Relaxed surfaces of Ba2MgIrO6 (P63mc)

Miller indices refer to the conventional cell with roughly a = 5.8 Å, c = 9.5 Å. A slab's termination, or an adsorbate's site, needn't be the most stable one. Unless it was free, the lattice is the bulk crystal's, which may come from another functional.

A (10-10) slab (16 Ba, 8 Ir, 8 Mg and 48 O atoms), relaxed in r2SCAN:
80
Lattice="5.7751 0 0 0 9.5867 0 0 0 35.7606" pbc="T T F"
O 2.888 5.035 8.12
Ba 0 4.64 8.16
O 1.57 2.638 8.837
O 4.206 2.638 8.837
Ir 2.888 3.802 9.574
O 0 7.268 9.635
Mg 2.888 1.176 9.658
Ba 2.888 7.205 9.769
O 1.441 9.577 10.333
O 4.334 9.577 10.333
O 1.477 4.845 10.439
O 4.298 4.845 10.439
O 2.888 2.573 11.126
Ir 0 8.529 11.088
Ba 0 2.385 11.215
Mg 0 5.851 11.326
O 1.313 7.373 11.947
O 4.462 7.373 11.947
O 0 0.067 12.693
Ba 2.888 4.678 12.937
Ba 2.888 9.555 12.87
O 0 4.825 13.036
O 1.321 2.523 13.809
O 4.454 2.523 13.809
Mg 0 0.997 14.496
Ba 0 7.187 14.535
Ir 0 3.676 14.604
O 2.888 7.275 14.676
O 1.386 4.764 15.417
O 4.39 4.764 15.417
O 1.499 9.559 15.356
O 4.276 9.559 15.356
O 0 2.473 16.101
Ba 2.888 2.383 16.226
Mg 2.888 5.796 16.244
Ir 2.888 8.473 16.182
O 1.565 7.323 16.971
O 4.21 7.323 16.971
O 2.888 0.029 17.756
Ba 0 9.562 17.839
Ba 0 4.768 17.921
O 2.888 4.822 18.005
O 1.565 2.529 18.79
O 4.21 2.529 18.79
Mg 2.888 1.003 19.517
Ba 2.888 7.176 19.535
Ir 2.888 3.68 19.579
O 0 7.267 19.659
O 1.386 9.557 20.344
O 4.39 9.557 20.344
O 1.499 4.765 20.405
O 4.276 4.765 20.405
O 2.888 2.482 21.085
Ba 0 2.394 21.225
Ir 0 8.47 21.157
Mg 0 5.791 21.264
O 1.321 7.317 21.952
O 4.454 7.317 21.952
O 0 0.032 22.725
Ba 2.888 9.471 22.824
Ba 2.888 4.762 22.89
O 0 4.86 23.068
O 1.313 2.58 23.813
O 4.462 2.58 23.813
Mg 0 1.057 24.435
Ba 0 7.179 24.546
O 2.888 7.366 24.634
Ir 0 3.736 24.672
O 1.477 0.052 25.321
O 4.298 0.052 25.321
O 1.441 4.783 25.428
O 4.334 4.783 25.428
Ba 2.888 2.411 25.991
O 0 2.474 26.126
Mg 2.888 5.97 26.103
Ir 2.888 8.595 26.186
O 1.57 7.432 26.924
O 4.206 7.432 26.924
O 2.888 0.242 27.641
Ba 0 9.433 27.6

A (10-10) slab (16 Ba, 8 Ir, 8 Mg and 48 O atoms), relaxed in r2SCAN with the first 40 atoms held:
80
Lattice="5.7751 0 0 0 9.5867 0 0 0 34.9477" pbc="T T F"
O 0 0.028 12.893
O 0 4.821 13.047
Ba 2.888 4.781 12.976
Ba 2.888 9.574 12.964
O 1.323 2.542 13.873
O 4.452 2.542 13.873
Mg 0 1.029 14.631
Ir 0 3.707 14.64
Ba 0 7.205 14.633
O 2.888 7.328 14.766
O 1.386 4.808 15.442
O 4.389 4.808 15.442
O 1.502 0.015 15.491
O 4.273 0.015 15.491
O 0 2.535 16.167
Ba 2.888 2.412 16.3
Mg 2.888 5.823 16.303
Ir 2.888 8.5 16.293
O 1.564 7.335 17.061
O 4.211 7.335 17.061
O 2.888 0.028 17.886
Ba 0 4.781 17.97
O 2.888 4.821 18.041
Ba 0 9.574 17.957
O 1.564 2.542 18.866
O 4.211 2.542 18.866
Mg 2.888 1.029 19.624
Ir 2.888 3.707 19.634
Ba 2.888 7.205 19.627
O 0 7.328 19.76
O 1.502 4.808 20.436
O 4.273 4.808 20.436
O 1.386 0.015 20.485
O 4.389 0.015 20.485
O 2.888 2.535 21.161
Ba 0 2.412 21.294
Mg 0 5.823 21.296
Ir 0 8.5 21.287
O 1.323 7.335 22.054
O 4.452 7.335 22.054
O 2.888 4.909 8.127
O 2.888 9.274 8.089
Ba 0 0.223 8.161
Ba 0 4.623 8.211
O 1.517 2.548 8.837
O 4.258 2.548 8.837
Mg 2.888 1.011 9.517
Ir 2.888 3.705 9.597
Ba 2.888 7.26 9.661
O 0 7.387 9.656
O 1.471 4.785 10.443
O 4.304 4.785 10.443
O 1.362 0.077 10.53
O 4.413 0.077 10.53
O 2.888 2.522 11.121
Mg 0 5.839 11.311
Ir 0 8.527 11.278
Ba 0 2.43 11.37
O 1.32 7.336 12.022
O 4.455 7.336 12.022
O 0 0.026 22.885
Ba 2.888 0.05 22.873
Ba 2.888 4.752 22.924
O 0 4.829 23.057
O 1.324 2.542 23.861
O 4.451 2.542 23.861
O 2.888 7.331 24.545
Mg 0 1.019 24.667
Ir 0 3.722 24.671
Ba 0 7.188 24.668
O 1.454 4.774 25.409
O 4.322 4.774 25.409
O 1.565 0.071 25.454
O 4.21 0.071 25.454
Ba 2.888 2.398 26.043
O 0 2.544 26.138
Ir 2.888 8.418 26.075
Mg 2.888 5.832 26.197
O 1.612 7.312 26.86
O 4.163 7.312 26.86

A (21-30) slab (24 Ba, 12 Ir, 12 Mg and 72 O atoms), relaxed in r2SCAN:
120
Lattice="9.5867 0 0 0 15.2688 0 0 0 28.9069" pbc="T T F"
O 0.184 12.665 8.182
O 7.348 11.05 8.382
O 2.55 9.286 8.714
Ba 9.334 15.16 8.987
O 4.986 7.711 9.062
O 7.365 13.516 9.26
Ir 8.554 12.001 9.439
Ba 2.346 11.905 9.558
Mg 5.931 12.025 9.569
O 4.806 10.396 9.84
O 0.2 2.668 9.928
O 0.009 10.408 9.874
Ir 3.769 8.763 10.017
Ba 7.141 8.98 10.088
O 7.368 1.187 10.199
Mg 1.163 8.86 10.186
O 2.555 7.252 10.38
O 2.435 14.698 10.469
O 4.723 13.129 10.66
Ba 0.138 5.331 10.846
Ba 4.854 5.705 10.761
O 9.57 13.054 10.794
O 7.363 3.697 11.008
O 7.309 11.498 10.972
Ir 8.542 2.211 11.293
O 2.553 9.774 11.295
Mg 5.935 2.073 11.419
Ba 2.355 2.031 11.467
O 9.556 8.021 11.513
O 4.735 0.543 11.617
O 9.583 0.595 11.677
O 4.813 8.258 11.653
Ir 3.675 14.203 11.837
O 7.316 6.596 11.915
Ba 7.152 14.165 11.919
Mg 0.998 14.16 12.045
O 2.515 4.839 12.222
O 2.52 12.699 12.229
O 4.757 3.348 12.371
O 0.029 3.244 12.572
Ba 4.68 10.912 12.581
Ba 9.468 10.956 12.589
O 7.342 1.708 12.793
O 7.347 9.108 12.866
Ir 8.491 7.586 13.09
O 2.516 15.183 13.076
Ba 2.428 7.686 13.161
Mg 5.811 7.69 13.247
O 4.792 5.946 13.425
O 0.007 6.006 13.423
O 4.813 13.677 13.363
Ir 3.697 4.356 13.684
Ba 7.209 4.327 13.826
O 0.036 13.625 13.757
Mg 1.01 4.331 13.906
O 2.537 2.855 14.023
O 7.343 12.089 14.049
O 0.049 8.634 14.272
Ba 4.665 1.052 14.446
O 2.545 10.338 14.364
Ba 9.459 1.111 14.461
O 7.338 7.094 14.543
O 4.843 8.798 14.635
O 2.549 5.343 14.858
O 7.331 14.577 14.884
Mg 5.804 13.1 15.001
Ba 2.416 13.105 15.081
O 4.829 3.806 15.15
Ir 8.49 13.076 15.223
O 0.019 3.755 15.544
O 4.8 11.426 15.484
O 9.585 11.486 15.481
Mg 1.018 9.742 15.66
Ba 7.221 9.746 15.746
O 7.309 2.249 15.831
Ir 3.698 9.845 15.817
O 2.553 8.324 16.041
O 2.549 0.455 16.113
Ba 4.674 6.475 16.318
Ba 9.473 6.52 16.326
O 4.822 14.187 16.335
O 9.55 14.084 16.536
O 7.314 4.733 16.678
O 7.308 12.592 16.685
Mg 5.791 3.272 16.862
Ba 2.358 3.266 16.987
O 2.522 10.836 16.992
Ir 8.469 3.229 17.069
O 4.789 1.568 17.23
O 9.528 1.619 17.29
O 0.019 9.174 17.254
Ba 7.149 0.132 17.44
O 4.762 9.41 17.394
Mg 1.142 0.09 17.488
O 7.346 7.658 17.611
Ir 3.749 15.22 17.613
O 2.515 5.934 17.935
O 2.57 13.735 17.899
O 4.777 4.378 18.113
Ba 0.061 11.727 18.146
Ba 4.931 12.1 18.061
O 9.517 4.303 18.247
O 7.229 2.734 18.438
O 7.349 10.18 18.527
O 2.575 0.975 18.708
Mg 5.956 8.571 18.72
Ba 2.347 8.452 18.819
Ir 8.562 8.668 18.89
O 4.803 7.023 19.033
O 4.994 14.763 18.979
O 0.013 7.035 19.067
Mg 1.138 5.407 19.338
Ba 7.139 5.527 19.349
Ir 3.76 5.431 19.468
O 2.572 3.916 19.647
O 0.193 9.721 19.845
Ba 4.541 2.271 19.92
O 7.344 8.145 20.193
O 2.554 6.382 20.525
O 4.978 4.767 20.725

A (11-20) slab (16 Ba, 8 Ir, 8 Mg and 48 O atoms), relaxed in r2SCAN:
80
Lattice="9.5867 0 0 0 9.9864 0 0 0 27.234" pbc="T T F"
O 0.193 2.477 8.147
O 7.341 4.089 8.082
O 2.547 5.898 8.082
O 4.986 7.51 8.147
O 7.334 1.788 9.342
Ir 8.549 3.318 9.273
Ir 3.755 6.669 9.273
O 2.541 8.198 9.342
Ba 0.065 0.178 9.433
Mg 5.937 3.414 9.442
Ba 2.347 3.538 9.381
O 0.009 4.961 9.415
O 4.802 5.026 9.415
Ba 7.14 6.449 9.381
Mg 1.144 6.572 9.442
Ba 4.859 9.809 9.433
O 4.732 2.388 10.602
O 9.525 7.599 10.602
O 2.499 0.898 10.74
O 7.329 4.094 10.707
O 2.536 5.893 10.707
O 7.293 9.088 10.74
O 9.578 2.534 10.789
O 4.785 7.453 10.789
O 4.792 0.051 12.112
Ir 3.68 1.655 12.073
O 2.522 3.189 12.132
O 7.315 6.798 12.132
Ir 8.473 8.332 12.073
O 9.586 9.935 12.112
Mg 1.005 1.691 12.243
Ba 7.202 1.696 12.157
Ba 4.676 5.035 12.201
Ba 9.47 4.951 12.201
Ba 2.408 8.291 12.157
Mg 5.799 8.296 12.243
O 2.536 0.894 13.414
O 4.819 2.47 13.43
O 0.026 7.516 13.43
O 7.33 9.092 13.414
O 0.026 2.523 13.805
O 7.33 4.099 13.82
O 2.536 5.887 13.82
O 4.819 7.463 13.805
Ba 4.677 0.042 15.034
Mg 5.799 3.302 14.991
Mg 1.005 6.684 14.991
Ba 9.47 9.944 15.034
O 7.315 1.804 15.102
Ba 2.408 3.298 15.077
O 9.585 4.942 15.122
O 4.792 5.044 15.122
Ba 7.202 6.689 15.077
O 2.522 8.182 15.102
Ir 8.473 3.338 15.161
Ir 3.68 6.648 15.161
O 4.785 2.459 16.445
O 9.578 7.527 16.445
O 2.536 0.9 16.527
O 7.292 4.095 16.494
O 2.499 5.891 16.494
O 7.329 9.087 16.527
O 9.525 2.605 16.632
O 4.731 7.381 16.632
O 4.802 0.032 17.819
Mg 1.143 1.58 17.792
Ba 4.858 4.815 17.802
Ba 0.065 5.171 17.802
Mg 5.937 8.407 17.792
O 0.008 9.954 17.819
Ba 7.139 1.456 17.854
O 2.54 3.205 17.892
O 7.334 6.781 17.892
Ba 2.346 8.531 17.854
Ir 3.755 1.675 17.961
Ir 8.548 8.311 17.961
O 4.986 2.517 19.087
O 0.192 7.47 19.087
O 2.547 0.904 19.152
O 7.34 9.082 19.152

A (41-50) slab (40 Ba, 20 Ir, 20 Mg and 120 O atoms), relaxed in r2SCAN with the first 106 atoms held:
200
Lattice="9.5867 0 0 0 26.4402 0 0 0 29.8582" pbc="T T F"
O 4.808 21.723 12.143
O 4.808 8.427 12.23
O 0.015 8.54 12.175
O 7.335 17.165 12.248
O 2.542 26.242 12.157
O 2.542 12.864 12.339
O 0.015 21.684 12.263
O 2.535 2.403 12.662
Mg 1.029 6.906 12.745
Ba 7.205 6.908 12.747
O 0.028 11.257 12.697
Ba 2.412 15.723 12.749
Ir 8.5 15.718 12.744
Ba 9.574 24.531 12.744
Ir 3.707 6.913 12.752
O 4.821 11.374 12.798
Mg 5.823 15.725 12.75
O 7.328 20.228 12.834
Ba 4.781 24.54 12.752
O 4.808 0.947 13.233
O 2.542 5.466 13.248
O 7.335 9.767 13.156
O 4.808 14.091 13.321
O 0.015 14.204 13.265
O 7.335 22.829 13.338
O 0.015 0.908 13.353
O 2.542 18.528 13.43
Ba 4.781 3.764 13.842
Ba 9.574 3.755 13.834
O 2.535 8.067 13.752
Mg 1.029 12.57 13.836
Ir 3.707 12.577 13.842
Ba 7.205 12.572 13.838
O 0.028 16.921 13.788
Ba 2.412 21.387 13.839
Mg 5.823 21.389 13.841
Ir 8.5 21.382 13.835
O 4.821 17.038 13.889
O 7.328 25.892 13.925
O 7.335 15.431 14.247
O 4.808 6.611 14.324
O 2.542 11.13 14.339
O 7.335 2.053 14.429
O 0.015 6.572 14.444
O 4.808 19.755 14.412
O 0.015 19.868 14.356
O 2.542 24.192 14.521
O 2.535 13.731 14.843
Ba 2.412 0.611 14.93
Mg 5.823 0.613 14.932
Ir 8.5 0.606 14.925
Ba 4.781 9.428 14.933
Ba 9.574 9.419 14.925
Mg 1.029 18.234 14.926
Ir 3.707 18.241 14.933
Ba 7.205 18.236 14.928
O 0.028 22.585 14.879
O 7.328 5.116 15.015
O 4.821 22.702 14.98
O 7.335 21.095 15.338
O 4.808 12.275 15.414
O 2.542 16.794 15.429
O 0.015 25.532 15.447
O 7.335 7.717 15.519
O 0.015 12.236 15.534
O 4.808 25.419 15.502
O 2.542 3.416 15.611
O 2.535 19.395 15.933
O 0.028 1.809 15.969
Ba 2.412 6.275 16.021
Mg 5.823 6.277 16.022
Ir 8.5 6.27 16.016
Ba 4.781 15.092 16.024
Ba 9.574 15.083 16.016
Mg 1.029 23.898 16.017
Ir 3.707 23.905 16.023
Ba 7.205 23.9 16.019
O 4.821 1.926 16.07
O 7.328 10.78 16.106
O 7.335 0.319 16.428
O 0.015 4.756 16.537
O 4.808 17.939 16.505
O 2.542 22.458 16.52
O 4.808 4.643 16.593
O 7.335 13.381 16.61
O 0.015 17.9 16.625
O 2.542 9.08 16.702
O 2.535 25.059 17.024
Mg 1.029 3.122 17.108
Ir 3.707 3.129 17.114
Ba 7.205 3.124 17.11
O 0.028 7.473 17.06
Ba 2.412 11.939 17.111
Mg 5.823 11.941 17.113
Ir 8.5 11.934 17.107
Ba 9.574 20.747 17.106
Ba 4.781 20.756 17.114
O 4.821 7.59 17.161
O 7.328 16.444 17.197
O 7.335 5.983 17.519
O 2.542 1.682 17.611
O 0.015 10.42 17.628
O 4.808 23.603 17.596
O 4.808 10.307 17.684
O 7.335 19.045 17.701
O 0.015 23.564 17.716
O 0.201 25.611 8.101
Ba 9.334 1.787 8.573
O 7.355 24.059 8.557
O 7.395 0.184 9.074
O 0.194 4.696 9.11
O 2.545 22.367 9.123
Ir 8.583 25.142 9.453
O 7.382 3.244 9.612
Ba 2.374 25.111 9.625
Mg 5.959 25.223 9.615
Ba 9.322 7.474 9.651
O 4.965 20.83 9.69
O 2.516 1.549 10.149
O 7.382 5.826 10.123
O 0.024 23.613 10.111
O 4.829 23.62 10.082
O 0.172 10.351 10.173
Ir 8.575 4.386 10.55
Ir 3.766 22.044 10.475
O 4.784 0.015 10.609
Ba 7.145 22.288 10.553
O 0.045 26.369 10.612
Mg 5.954 4.377 10.734
O 7.357 8.91 10.651
Ba 9.278 13.155 10.731
Mg 1.173 22.157 10.701
Ba 2.407 4.354 10.763
O 0.063 2.857 11.109
O 2.517 20.589 11.081
O 7.35 24.861 11.051
O 4.785 2.821 11.168
O 7.356 11.501 11.163
O 2.503 7.208 11.265
O 0.167 16.017 11.296
Ba 7.179 1.227 11.635
Ir 3.718 1.26 11.609
O 0.056 5.623 11.633
Ir 8.531 10.059 11.603
O 2.589 23.224 11.61
Mg 1.051 1.224 11.686
O 4.784 5.642 11.743
O 7.326 14.591 11.746
Ba 4.743 19.184 11.717
Ba 2.384 10.013 11.847
Mg 5.909 10.036 11.791
Ba 9.559 18.8 11.864
O 7.405 4.093 12.117
O 2.612 14.754 17.741
Ba 4.766 0.047 17.994
Ba 7.177 8.834 18.011
O 2.533 4.256 18.113
Mg 1.116 8.81 18.067
O 9.578 13.205 18.115
Ba 9.536 26.103 18.141
O 4.85 13.224 18.225
Ba 2.386 17.62 18.223
Mg 5.845 17.623 18.172
Ir 8.511 17.587 18.249
O 7.382 22.063 18.249
Ir 3.738 8.788 18.255
O 4.96 2.83 18.562
O 7.296 11.639 18.593
O 2.562 7.346 18.695
O 4.856 15.99 18.749
O 9.579 16.026 18.69
O 2.557 20.426 18.807
O 7.311 24.698 18.777
Ba 4.484 5.692 19.127
Mg 1.16 14.47 19.124
Ba 7.201 14.492 19.095
O 2.564 9.937 19.208
O 9.577 18.832 19.25
O 4.838 18.919 19.247
Mg 5.966 23.13 19.157
Ir 3.781 14.461 19.308
Ba 2.351 22.999 19.305
Ir 8.559 23.243 19.383
O 4.965 8.496 19.685
O 2.588 13.021 19.735
O 7.309 17.298 19.709
O 4.818 21.674 19.748
O 0.036 21.667 19.777
Ba 4.529 11.373 20.207
O 2.588 15.603 20.246
Mg 1.166 20.065 20.243
Ba 7.168 20.176 20.233
O 0.171 24.457 20.168
Ir 3.79 20.146 20.405
O 4.987 14.151 20.748
O 7.338 22.92 20.735
O 2.601 18.663 20.785
Ba 4.541 17.06 21.285
O 2.561 21.228 21.301
O 4.994 19.676 21.757
